Relaxed structures: amorphous SiO2/HfO2 with an oxide layer of 75% Po and 25% Sr

Each slab has the added oxide between SiO2 below and HfO2 above. Learned potentials melted, quenched and relaxed it. DFT then relaxed only its middle, for up to 12 steps.

A slab (Hf24O110Po6Si24Sr2), relaxed in r2SCAN:
166
Lattice="10.5 0 0 0 10.5 0 0 0 29" pbc="T T F"
O 2.867 2.865 5.149
O 5.545 3.432 5.115
O 0.218 3.483 5.11
O 0.972 0.906 5.247
O 7.656 1.917 5.184
O 0.403 8.743 5.304
O 8.999 10.304 5.303
O 10.279 6.094 5.421
O 8.203 4.44 5.52
Si 1.363 2.436 5.637
Si 7.058 3.302 5.732
O 2.228 7.192 5.833
Si 0.024 10.211 5.825
Si 9.795 4.607 5.871
Si 7.805 0.562 6.049
Si 4.264 2.882 5.995
Si 0.621 7.326 6.044
O 6.435 10.212 6.045
O 4.045 9.175 6.294
O 4.459 1.349 6.523
Si 3.308 7.849 6.842
Si 5.028 10.358 6.827
O 4.31 6.599 7.132
O 1.403 2.57 7.259
O 6.815 3.069 7.303
O 4.238 3.925 7.252
O 10.083 4.404 7.482
O 0.079 10.281 7.463
O 8.265 0.832 7.594
O 0.199 7.421 7.628
O 2.075 5.135 7.664
Si 3.682 5.298 7.886
Si 1.043 3.939 8.059
O 2.537 8.238 8.231
O 5.268 10.115 8.406
Si 9.358 0.05 8.515
Si 6.915 3.838 8.723
O 6.752 5.494 8.745
Si 1.081 7.972 8.88
O 8.64 9.207 9.034
O 4.072 5.581 9.428
O 6.795 1.29 9.527
O 8.261 3.411 9.529
O 1.061 3.375 9.643
O 0.656 9.363 9.633
O 9.517 1.162 9.68
O 5.7 3.684 9.836
Si 5.834 0.053 9.888
Si 5.611 5.363 9.949
O 1.058 6.847 10.042
Si 8.141 1.912 10.136
Si 8.252 8.912 10.589
O 6.708 9.425 10.678
O 8.243 7.372 10.909
O 4.803 0.506 11.06
Si 0.972 2.508 11.074
O 1.076 0.859 11.232
Si 0.498 9.822 11.208
O 5.787 5.884 11.436
O 9.386 9.67 11.52
O 7.918 1.756 11.705
Si 1.346 7.012 11.658
O 10.135 2.975 11.878
Po 3.818 4.194 12.037
O 2.775 6.415 12.046
O 1.314 8.64 11.979
O 2.133 3.02 12.081
Po 8.652 5.721 12.079
O 0.141 6.25 12.467
Si 4.86 0.91 12.668
Si 8.822 2.582 12.763
O 4.805 2.521 12.871
O 8.08 3.93 13.145
O 3.558 0.148 13.296
Sr 4.718 7.361 13.373
O 6.156 0.383 13.554
O 3.894 4.934 13.822
O 7.86 6.493 13.766
O 8.957 1.675 14.094
O 0.744 10.262 14.192
Po 2.135 1.049 14.525
Po 7.142 1.48 15.08
O 9.962 6.064 15.225
Si 8.34 5.964 15.335
Po 1.399 5.265 15.545
O 5.065 6.523 15.539
O 7.72 4.543 15.837
Po 5.188 4.612 15.78
Sr 10.251 8.723 15.755
O 7.945 0.02 16.043
O 2.88 0.214 16.107
O 1.972 7.085 16.093
O 3.139 4.011 16.213
O 7.945 7.257 16.213
O 0.889 4.849 17.438
O 6.591 2.011 17.631
O 5.928 4.909 17.683
O 1.325 9.139 17.819
O 1.345 1.992 17.863
O 3.873 2.037 18.028
O 9.059 2.092 17.973
O 3.892 9.053 17.971
O 6.653 9.12 18.017
O 9.187 9.085 17.954
Hf 2.636 7.481 18.098
Hf 2.603 0.323 18.192
Hf 7.823 0.317 18.237
Hf 7.765 3.751 18.21
O 3.43 5.604 18.2
O 8.771 5.557 18.159
Hf 7.866 7.473 18.226
Hf 2.57 3.644 18.254
O 1.071 7.136 19.341
Hf 10.485 2.035 19.44
Hf 5.263 2.044 19.472
Hf 5.03 5.506 19.476
Hf 10.353 5.46 19.45
O 6.306 7.106 19.456
Hf 5.232 9.047 19.474
Hf 0.035 9.06 19.473
O 1.148 0.293 19.713
O 6.408 0.38 19.707
O 6.43 3.738 19.732
O 1.107 3.825 19.705
O 3.875 0.26 19.902
O 9.119 0.276 19.884
O 3.851 3.745 19.93
O 9.088 3.75 19.907
O 3.838 7.373 19.929
O 9.117 7.367 19.928
O 5.002 2.035 21.584
O 10.253 2.036 21.586
O 5.004 5.537 21.586
O 10.255 5.537 21.587
O 5.004 9.036 21.587
O 10.254 9.036 21.585
O 2.475 2.034 21.78
O 7.726 2.034 21.779
O 2.475 5.532 21.781
O 7.726 5.533 21.781
O 2.476 9.031 21.781
O 7.725 9.033 21.781
Hf 3.589 0.283 22.069
Hf 8.839 0.283 22.068
Hf 3.589 3.783 22.069
Hf 8.841 3.783 22.069
Hf 3.59 7.283 22.07
Hf 8.84 7.284 22.07
Hf 1.003 2.032 23.169
Hf 6.253 2.032 23.169
Hf 1.003 5.531 23.172
Hf 6.254 5.531 23.171
Hf 1.004 9.03 23.171
Hf 6.253 9.031 23.17
O 4.957 0.287 23.542
O 10.208 0.285 23.543
O 4.958 3.785 23.541
O 10.207 3.785 23.544
O 4.957 7.286 23.545
O 10.207 7.287 23.546
O 2.149 0.281 23.592
O 7.399 0.281 23.592
O 2.149 3.782 23.595
O 7.399 3.781 23.594
O 2.148 7.279 23.594
O 7.398 7.281 23.593

A slab (Hf24O110Po6Si24Sr2), relaxed in r2SCAN:
166
Lattice="10.5 0 0 0 10.5 0 0 0 29" pbc="T T F"
O 1.528 5.65 5.033
O 10.086 7.745 5.132
O 2.357 2.89 5.234
O 7.409 8.107 5.22
O 4.692 8.739 5.173
O 2.846 0.21 5.281
O 0.362 1.265 5.308
O 3.949 4.829 5.657
Si 0.961 7.053 5.714
O 2.122 8.178 5.652
O 8.904 10.155 5.702
Si 1.901 1.433 5.796
Si 2.369 4.428 5.787
O 8.444 2.309 5.933
O 6.804 4.389 5.946
Si 8.849 8.543 5.853
Si 3.306 9.261 5.88
Si 5.981 8.136 5.984
Si 9.491 1.085 6.153
Si 5.364 5.053 6.427
O 5.612 6.641 6.467
Si 8.04 3.655 6.757
O 9.398 4.539 7.008
O 1.598 4.3 7.243
O 0.579 6.617 7.231
O 6.166 9.104 7.291
O 1.927 1.31 7.429
O 8.875 8.168 7.427
O 3.611 9.394 7.479
O 9.86 1.13 7.74
Si 0.256 5.11 7.747
O 5.057 4.369 7.858
O 7.438 3.297 8.234
Si 4.966 9.235 8.37
Si 0.757 1.27 8.545
Si 6.086 3.794 8.99
Si 8.787 8.23 9.013
O 5.258 0.043 9.251
O 4.687 7.96 9.316
O 0.028 5.037 9.353
O 7.444 7.41 9.37
O 0.918 10.393 9.391
O 0.77 2.463 9.624
O 10.071 7.464 9.601
O 8.929 9.617 9.836
O 5.469 2.59 9.858
O 6.569 4.929 10.038
Si 5.201 1.108 10.449
Si 10.131 6.128 10.488
Si 7.114 6.36 10.548
O 3.76 5.682 10.646
Si 10.344 10.028 10.554
Si 4.347 7.117 10.655
O 3.749 1.091 11.139
Si 0.326 2.293 11.179
O 8.615 5.986 11.172
O 9.996 0.905 11.35
O 5.883 7.011 11.41
O 3.193 8.018 11.491
O 0.65 9.026 11.53
O 6.318 0.769 11.567
O 9.874 3.551 11.572
O 0.828 6.41 11.578
Si 1.601 7.829 11.971
O 1.623 2.234 12.139
Si 3.001 1.407 12.55
Sr 3.573 4.903 12.819
Po 8.336 3.474 12.906
O 7.831 9.634 12.966
Si 6.564 0.16 13.066
O 2.694 0.056 13.37
O 3.752 2.5 13.475
O 1.889 7.704 13.572
O 9.652 7.75 13.586
O 5.282 9.844 13.625
O 8.843 5.064 13.828
O 9.518 2.322 13.999
O 1.441 4.894 13.956
O 6.827 1.398 14.083
Si 8.471 8.69 14.13
Hf 3.619 8.874 14.101
O 4.516 6.837 14.361
Hf 10.437 6.182 14.469
O 7.335 7.719 14.76
Po 1.211 3.03 14.935
O 9.004 9.712 15.325
Sr 4.618 1.504 15.552
Po 8.76 1.286 15.843
O 6.545 4.623 15.8
Po 5.969 6.583 15.76
O 10.487 4.266 15.948
O 3.52 9.414 15.905
O 0.211 1.472 16.183
O 2.772 3.225 16.29
O 10.399 6.939 16.255
Po 10.483 8.69 17.284
O 8.475 2.934 17.627
O 1.919 7.845 17.644
O 5.144 2.891 17.708
O 8.442 8.04 17.74
O 4.949 0.27 17.817
O 8.604 0.32 17.807
O 4.995 5.445 17.828
O 5.092 8.061 17.782
O 1.726 0.001 17.88
Hf 10.158 4.3 17.937
O 8.466 5.433 17.895
Hf 3.4 4.104 18.012
O 1.596 5.082 18.02
Hf 6.787 4.121 18.056
Hf 3.354 9.315 18.051
Po 6.845 9.369 18.117
O 0.039 2.652 19.075
O 10.418 7.837 19.215
O 3.14 2.585 19.271
Hf 1.515 1.212 19.401
Hf 5.03 1.554 19.352
Hf 8.686 1.582 19.361
Hf 1.676 6.654 19.352
Hf 5.035 6.764 19.426
Hf 8.571 6.76 19.397
O 6.852 2.662 19.543
O 3.339 7.896 19.652
O 6.816 7.951 19.683
O 6.829 0.164 19.804
O 3.394 5.343 19.832
O 6.771 5.384 19.787
O 10.254 5.407 19.813
O 3.378 0.11 19.861
O 10.271 0.247 19.92
O 1.571 1.295 21.504
O 5.072 1.293 21.506
O 8.574 1.296 21.505
O 1.574 6.543 21.503
O 5.073 6.543 21.501
O 8.572 6.545 21.503
O 1.577 4.017 21.699
O 5.075 4.017 21.7
O 8.575 4.018 21.699
O 1.579 9.268 21.701
O 5.075 9.267 21.701
O 8.575 9.269 21.7
Hf 3.326 5.131 21.987
Hf 6.825 5.132 21.987
Hf 10.326 5.132 21.986
Hf 3.328 10.382 21.991
Hf 6.825 10.382 21.99
Hf 10.327 10.382 21.988
Hf 1.575 2.545 23.088
Hf 5.075 2.546 23.09
Hf 8.576 2.546 23.088
Hf 1.576 7.795 23.087
Hf 5.075 7.794 23.088
Hf 8.574 7.796 23.087
O 10.325 1.25 23.46
O 3.323 1.254 23.46
O 6.825 1.253 23.46
O 3.326 3.695 23.517
O 6.826 3.694 23.514
O 10.325 3.691 23.511
O 3.327 6.503 23.457
O 6.823 6.502 23.457
O 10.324 6.5 23.458
O 3.326 8.944 23.519
O 6.825 8.943 23.516
O 10.326 8.94 23.511

A slab (Hf24O110Po6Si24Sr2), relaxed in r2SCAN:
166
Lattice="10.5 0 0 0 10.5 0 0 0 30" pbc="T T F"
O 2.196 9.582 5.492
O 3.457 1.497 5.631
O 4.907 9.695 5.65
O 2.229 6.995 5.777
O 3.56 4.339 5.874
O 10.252 8.343 6.007
Si 3.481 10.419 6.062
Si 1.383 8.343 6.211
O 7.583 8.795 6.262
Si 2.72 5.62 6.541
Si 3.714 2.834 6.561
Si 6.082 9.27 6.727
O 9.355 0.16 6.847
O 10.402 2.577 6.772
O 1.267 4.969 6.861
Si 9.071 9.065 6.918
O 5.261 2.635 7.081
O 6.335 0.138 7.542
Si 0.986 3.529 7.535
Si 9.438 1.567 7.628
O 5.471 8.047 7.591
O 2.467 2.821 7.658
O 3.37 10.364 7.702
O 7.912 2.169 7.78
O 3.667 6.087 7.787
O 1.453 8.596 7.817
Si 6.341 1.71 7.897
O 9.073 8.654 8.507
Si 4.519 7.212 8.599
Si 2.511 9.425 8.72
O 0.241 3.894 8.909
O 10.253 1.353 9.022
O 9.43 6.233 9.247
O 3.45 8.221 9.31
O 6.003 2.01 9.454
Si 9.02 7.718 9.815
O 1.85 10.4 9.803
Si 10.359 5.082 9.902
O 5.072 6.421 9.914
Si 0.673 0.973 10.326
O 7.486 7.803 10.336
O 6.237 10.191 10.465
O 1.389 5.224 10.608
O 1.48 2.385 10.813
Si 6.208 1.273 10.86
O 10.059 7.969 11.027
O 9.843 4.162 11.18
Si 6.661 8.854 11.264
Si 0.967 3.788 11.427
O 0.066 0.415 11.653
O 7.586 1.695 11.676
Po 4.049 6.785 11.704
O 4.958 1.683 11.813
O 5.328 8.252 11.951
O 7.65 9.345 12.39
Si 0.251 7.886 12.509
O 1.777 8.378 12.608
O 5.086 5.494 12.789
O 1.405 3.931 12.955
O 0.178 6.328 13.055
Sr 1.976 0.41 13.226
Si 7.894 1.757 13.281
Si 4.966 1.402 13.44
Po 6.995 4.972 13.546
O 7.776 6.767 13.643
O 9.887 8.741 13.633
O 4.653 10.399 13.743
O 8.786 3.017 13.834
Si 8.421 9.426 13.769
O 6.422 2.024 13.925
Si 0.95 5.177 13.923
O 8.642 0.521 13.982
O 3.767 2.257 14.163
O 2.241 5.79 14.626
O 0.452 1.801 14.858
O 10.427 4.538 15.005
O 3.853 7.961 14.996
O 7.556 8.977 15.043
Si 9.873 3.022 15.121
Po 1.947 7.827 15.25
O 7.019 5.149 15.515
O 1.815 10.119 15.699
Si 3.978 2.589 15.783
O 4.564 4.084 15.765
Hf 7.7 7.12 15.821
Sr 5.195 9.696 16.036
Po 0.135 0.407 16.429
O 5.143 1.623 16.404
O 2.61 2.459 16.611
O 9.323 2.656 16.567
O 9.351 7.538 16.741
Po 4.292 5.758 16.94
O 6.178 7.513 16.998
O 2.22 7.25 17.148
O 0.634 1.384 18.139
Po 6.111 2.582 18.293
O 3.093 4.712 18.294
O 7.935 1.332 18.358
O 5.57 4.968 18.359
O 0.635 9.323 18.453
Hf 2.317 2.764 18.588
O 0.586 3.908 18.637
O 7.879 3.986 18.602
O 7.67 9.273 18.581
O 4.486 9.594 18.566
Hf 9.386 8.08 18.678
Hf 9.407 2.767 18.755
O 4.155 7.058 18.827
O 4.177 2.081 18.919
Hf 2.239 7.831 19.108
Hf 6.021 7.967 19.116
O 7.941 6.815 19.211
O 0.358 6.839 19.304
Hf 0.674 0.082 20.128
Hf 7.774 0.124 20.083
Hf 4.234 0.31 20.086
O 2.287 1.233 20.078
O 6.096 1.274 20.079
Hf 4.217 5.304 20.122
Hf 0.841 5.132 20.224
Hf 7.441 5.16 20.19
O 9.558 1.344 20.283
O 2.472 6.422 20.516
O 2.481 3.886 20.587
O 5.854 3.927 20.625
O 9.424 4.213 20.605
O 5.862 6.522 20.561
O 2.399 9.249 20.557
O 9.464 9.208 20.552
O 6.013 9.315 20.645
O 0.692 5.142 22.275
O 4.191 5.141 22.277
O 7.694 5.143 22.276
O 0.692 10.39 22.258
O 4.189 10.389 22.257
O 7.691 10.39 22.259
O 0.694 2.619 22.466
O 4.196 2.616 22.466
O 7.695 2.618 22.468
O 0.692 7.864 22.458
O 4.194 7.864 22.46
O 7.693 7.863 22.459
Hf 2.443 8.981 22.742
Hf 5.944 8.981 22.742
Hf 9.444 8.979 22.742
Hf 2.445 3.733 22.762
Hf 5.944 3.733 22.763
Hf 9.444 3.734 22.762
Hf 0.694 1.144 23.845
Hf 4.194 1.142 23.845
Hf 7.695 1.144 23.846
Hf 0.693 6.4 23.855
Hf 4.193 6.401 23.856
Hf 7.693 6.4 23.856
O 2.441 5.108 24.231
O 5.943 5.109 24.23
O 9.442 5.108 24.231
O 2.444 10.355 24.21
O 5.942 10.355 24.209
O 9.446 10.353 24.21
O 2.445 2.294 24.282
O 5.946 2.293 24.284
O 9.444 2.293 24.284
O 2.442 7.55 24.275
O 9.443 7.55 24.277
O 5.943 7.551 24.277

A slab (Hf24O110Po6Si24Sr2), relaxed in r2SCAN:
166
Lattice="10.5 0 0 0 10.5 0 0 0 30" pbc="T T F"
O 2.8 1.732 5.454
O 3.78 4.45 5.547
O 2.109 9.531 5.686
O 5.702 6.305 5.802
O 2.849 6.98 5.879
Si 3.501 2.99 6.236
Si 4.111 5.93 6.197
O 8.087 7.658 6.272
Si 2.239 0.499 6.384
Si 1.842 8.138 6.528
O 0.204 7.961 6.584
O 4.866 2.257 6.726
O 8.111 5.045 6.675
Si 7.133 6.383 6.674
O 0.777 1.049 6.811
O 9.102 10.183 6.789
Si 9.228 8.556 7.042
O 8.94 2.442 7.099
Si 9.775 1.052 7.398
O 2.535 3.349 7.501
O 3.264 0.193 7.665
Si 8.142 3.76 7.7
O 4.159 5.885 7.821
O 6.579 3.515 7.978
O 2.259 8.384 8.097
Si 5.511 2.351 8.2
O 6.653 6.576 8.216
O 4.837 8.443 8.23
O 8.918 8.432 8.632
Si 3.508 9.333 8.559
Si 5.133 6.892 8.665
O 6.283 1.079 8.846
O 9.939 0.973 9.018
Si 2.794 3.078 9.07
O 8.663 4.085 9.21
O 4.367 2.756 9.269
O 1.905 1.758 9.655
O 2.146 4.364 9.807
Si 9.417 9.044 10.04
Si 0.601 0.872 10.134
O 3.353 9.485 10.18
O 0.452 9.712 10.169
Si 7.083 0.731 10.265
O 5.354 6.813 10.283
O 2.715 6.939 10.373
O 8.184 10.056 10.373
O 7.854 2.074 10.718
Si 8.04 3.666 10.652
O 6.532 4.263 10.917
Si 2.423 5.442 10.987
O 9.522 7.75 10.989
Si 3 8.284 11.244
O 5.927 0.357 11.31
O 0.137 1.338 11.61
O 3.82 4.815 11.574
O 9.13 4.078 11.787
Si 5.633 7.265 11.825
Si 5.339 4.484 12.007
O 1.253 5.718 12.056
O 6.868 8.213 12.146
O 4.262 8.031 12.247
O 1.856 8.602 12.343
Po 0.105 7.527 12.705
O 5.793 5.887 12.763
Po 5.039 1.141 13.012
O 5.248 3.257 13.039
Si 0.031 0.728 13.126
O 10.002 9.697 13.194
Si 9.175 4.604 13.313
O 8.542 6.092 13.411
O 1.55 0.995 13.675
O 6.968 1.293 13.765
O 9.491 1.627 14.037
Po 7.346 9.125 13.972
O 7.934 3.766 14.121
O 10.434 4.515 14.293
O 5.448 9.854 14.286
Si 8.071 2.176 14.597
O 3.963 1.467 14.886
O 6.594 7.553 14.932
Hf 7.096 5.697 14.977
O 0.65 7.432 15.02
Si 2.376 1.047 15.077
Po 2.526 8.021 15.306
O 2.323 10.026 15.65
O 5.401 5.017 15.719
Po 3.602 3.932 15.763
O 1.903 2.236 16.03
O 2.146 5.291 16.131
O 7.755 2.112 16.166
Hf 0.033 5.153 16.23
O 8.617 5.89 16.242
O 7.593 9.68 16.226
Po 5.837 0.017 16.639
O 10.019 3.495 17.06
O 2.214 7.974 17.191
O 5.147 8.828 17.418
O 3.977 3.479 17.684
Sr 8.568 7.789 18.008
Hf 8.578 2.525 18.101
Sr 1.466 2.233 18.371
O 0.103 6.03 18.377
O 6.648 0.998 18.498
O 9.804 1.011 18.532
O 3.707 1.03 18.653
O 3.366 6.246 18.799
O 6.52 6.6 18.755
O 6.903 3.624 18.851
Hf 1.536 7.479 18.944
Hf 5.149 2.501 19.03
Hf 4.817 7.679 19.081
O 0.181 8.846 19.177
O 9.399 3.541 19.637
O 2.976 8.676 19.703
O 8.287 9.25 19.947
O 1.642 3.954 20.075
Hf 6.703 5.249 20.18
O 5.292 9.259 20.246
Hf 10.044 10.439 20.191
Hf 10.335 5.061 20.251
Hf 3.425 10.473 20.303
O 4.877 3.95 20.355
Hf 3.211 5.072 20.383
Hf 6.876 10.484 20.368
O 1.508 0.754 20.604
O 8.524 6.064 20.691
O 5.092 1.301 20.796
O 1.511 6.46 20.789
O 5.032 6.458 20.826
O 8.466 1.192 20.856
O 3.273 5.224 22.437
O 6.773 5.223 22.439
O 10.273 5.225 22.44
O 3.274 10.472 22.437
O 6.773 10.473 22.438
O 10.272 10.474 22.436
O 3.274 2.5 22.633
O 6.774 2.501 22.635
O 10.273 2.501 22.634
O 6.775 7.75 22.634
O 3.274 7.75 22.635
O 10.275 7.752 22.631
Hf 1.522 1.388 22.919
Hf 5.024 1.387 22.922
Hf 8.522 1.389 22.922
Hf 1.523 6.638 22.922
Hf 5.024 6.638 22.922
Hf 8.524 6.637 22.922
Hf 3.274 3.973 24.02
Hf 6.773 3.975 24.022
Hf 10.274 3.974 24.022
Hf 3.274 9.224 24.022
Hf 6.775 9.223 24.021
Hf 10.274 9.223 24.02
O 1.522 0.018 24.393
O 5.023 0.018 24.395
O 8.522 0.018 24.395
O 1.523 2.827 24.445
O 5.023 2.828 24.446
O 8.524 2.829 24.447
O 1.527 5.268 24.394
O 5.02 5.268 24.395
O 8.52 5.27 24.396
O 1.522 8.077 24.447
O 5.024 8.078 24.447
O 8.526 8.077 24.447

A slab (Hf24O110Po6Si24Sr2), relaxed in r2SCAN:
166
Lattice="10.5 0 0 0 10.5 0 0 0 30" pbc="T T F"
O 2.996 5.014 5.302
O 5.246 6.572 5.643
O 5.366 3.873 5.703
Si 4.455 5.193 6.005
O 7.318 8.254 6.237
O 0.257 4.085 6.266
O 7.016 1.911 6.442
Si 1.819 4.564 6.37
O 10.146 8.079 6.591
Si 5.887 7.631 6.728
O 3.101 0.407 6.823
O 2.465 3.141 6.891
Si 5.922 2.995 6.963
O 1.563 6.036 7.033
O 4.772 8.794 6.98
Si 8.675 8.676 7.075
O 8.685 10.321 7.124
O 2.119 8.527 7.409
Si 8.118 1.306 7.476
Si 0.922 7.451 7.472
Si 3.167 1.871 7.571
O 9.255 2.443 7.587
Si 3.418 9.474 7.556
O 4.739 2.2 7.719
Si 10.026 3.853 7.72
O 4.248 5.209 7.663
O 6.521 4.073 8.054
O 9.201 5.213 8.12
O 6.17 6.789 8.101
O 8.483 7.932 8.501
Si 5.619 5.339 8.573
O 7.323 1.287 8.89
O 0.644 3.569 8.874
O 2.486 1.594 9.027
Si 9.276 6.598 9.019
O 0.328 7.123 8.966
O 3.622 9.763 9.159
Si 2.709 0.305 9.998
O 5.261 5.292 10.142
O 9.317 0.605 10.361
Si 7.766 1.057 10.447
O 1.251 10.209 10.394
Si 0.502 3.455 10.464
O 8.755 6.351 10.525
O 9.442 3.683 10.624
O 1.389 4.684 11.024
O 6.923 10.341 11.138
Si 0.165 0.557 11.244
O 0.806 2.082 11.274
Po 7.857 4.668 11.287
O 3.521 0.665 11.352
O 7.53 2.284 11.5
Si 4.933 5.277 11.754
O 3.463 5.89 12.104
O 4.832 3.713 12.187
O 2.735 8.959 12.327
Si 1.955 5.227 12.4
O 6.138 5.961 12.529
Si 3.743 10.217 12.649
Si 6.411 10.48 12.664
O 10.351 0.071 12.76
O 5.441 1.283 12.86
O 5.198 9.405 12.864
O 8.671 4.554 13.143
O 1.272 6.555 13.059
O 8.598 7.957 13.315
Si 5.245 2.766 13.421
O 1.987 3.982 13.42
O 7.637 0.19 13.733
Po 8.507 2.438 13.759
Po 2.797 7.654 13.851
O 3.236 0.302 14.072
O 6.637 3.203 14.137
Po 9.464 9.315 14.309
O 4.097 2.726 14.575
Sr 7.389 6.2 14.709
O 1.284 8.819 14.8
Si 3.806 1.214 15.319
O 10.49 4.337 15.284
Po 1.963 4.003 15.442
O 2.875 5.831 15.416
O 8.629 2.276 15.767
O 5.158 0.747 15.944
O 9.31 7.657 16.056
O 2.513 1.595 16.248
O 3.4 8.507 16.234
Si 1.824 8.807 16.382
O 5.466 6.209 16.473
O 7.566 4.72 16.753
Hf 9.344 3.84 16.912
O 1.278 7.366 16.941
Hf 3.71 6.635 17.205
Si 10.17 7.092 17.314
O 1.348 9.956 17.376
Sr 6.331 2.067 17.515
O 0.565 3.051 17.808
O 10.169 5.547 17.775
Po 6.902 9.227 18.122
O 8.149 0.316 18.16
Hf 6.519 5.681 18.22
Hf 1.887 1.551 18.255
O 3.363 5.031 18.278
O 7.866 7.112 18.335
O 3.822 2.088 18.635
O 5.097 7.278 18.715
O 10.08 7.969 18.704
O 5.445 10.482 18.67
O 8.708 3.659 18.921
O 0.105 0.663 19.196
O 5.937 3.951 19.176
O 2.361 7.808 19.423
Hf 0.958 9.305 19.435
O 2.503 0.121 19.705
Hf 0.127 3.949 19.77
Hf 3.857 3.848 19.912
O 1.928 3.174 19.963
O 7.618 9.087 20.038
Hf 8.827 0.533 20.183
Hf 4.342 0.573 20.189
O 7.235 1.73 20.346
Hf 8.722 7.249 20.252
O 7.382 5.744 20.365
Hf 3.975 7.466 20.396
Hf 7.551 3.651 20.6
O 10.123 5.686 20.743
O 9.753 2.469 20.857
O 4.468 5.598 20.87
O 4.757 9.201 20.907
O 10.037 9.199 20.875
O 4.755 2.345 20.968
O 3.441 0.476 22.502
O 8.692 0.476 22.492
O 3.442 3.955 22.501
O 8.693 3.953 22.493
O 3.454 7.465 22.497
O 8.706 7.465 22.488
O 0.722 0.467 22.698
O 5.97 0.467 22.697
O 0.722 3.96 22.699
O 5.971 3.96 22.697
O 0.733 7.463 22.689
O 5.981 7.464 22.685
Hf 4.854 2.214 22.988
Hf 10.105 2.212 22.982
Hf 4.866 5.713 22.979
Hf 10.118 5.711 22.975
Hf 4.865 9.214 22.981
Hf 10.118 9.213 22.973
Hf 2.196 0.464 24.089
Hf 7.449 0.465 24.08
Hf 2.197 3.96 24.088
Hf 7.449 3.96 24.081
Hf 2.204 7.462 24.082
Hf 7.455 7.463 24.073
O 8.75 5.712 24.443
O 8.751 9.216 24.442
O 1.048 2.212 24.511
O 3.492 2.215 24.47
O 6.301 2.214 24.51
O 8.742 2.214 24.461
O 1.059 5.716 24.506
O 3.5 5.712 24.452
O 6.31 5.718 24.502
O 1.058 9.21 24.504
O 3.499 9.216 24.453
O 6.311 9.211 24.503
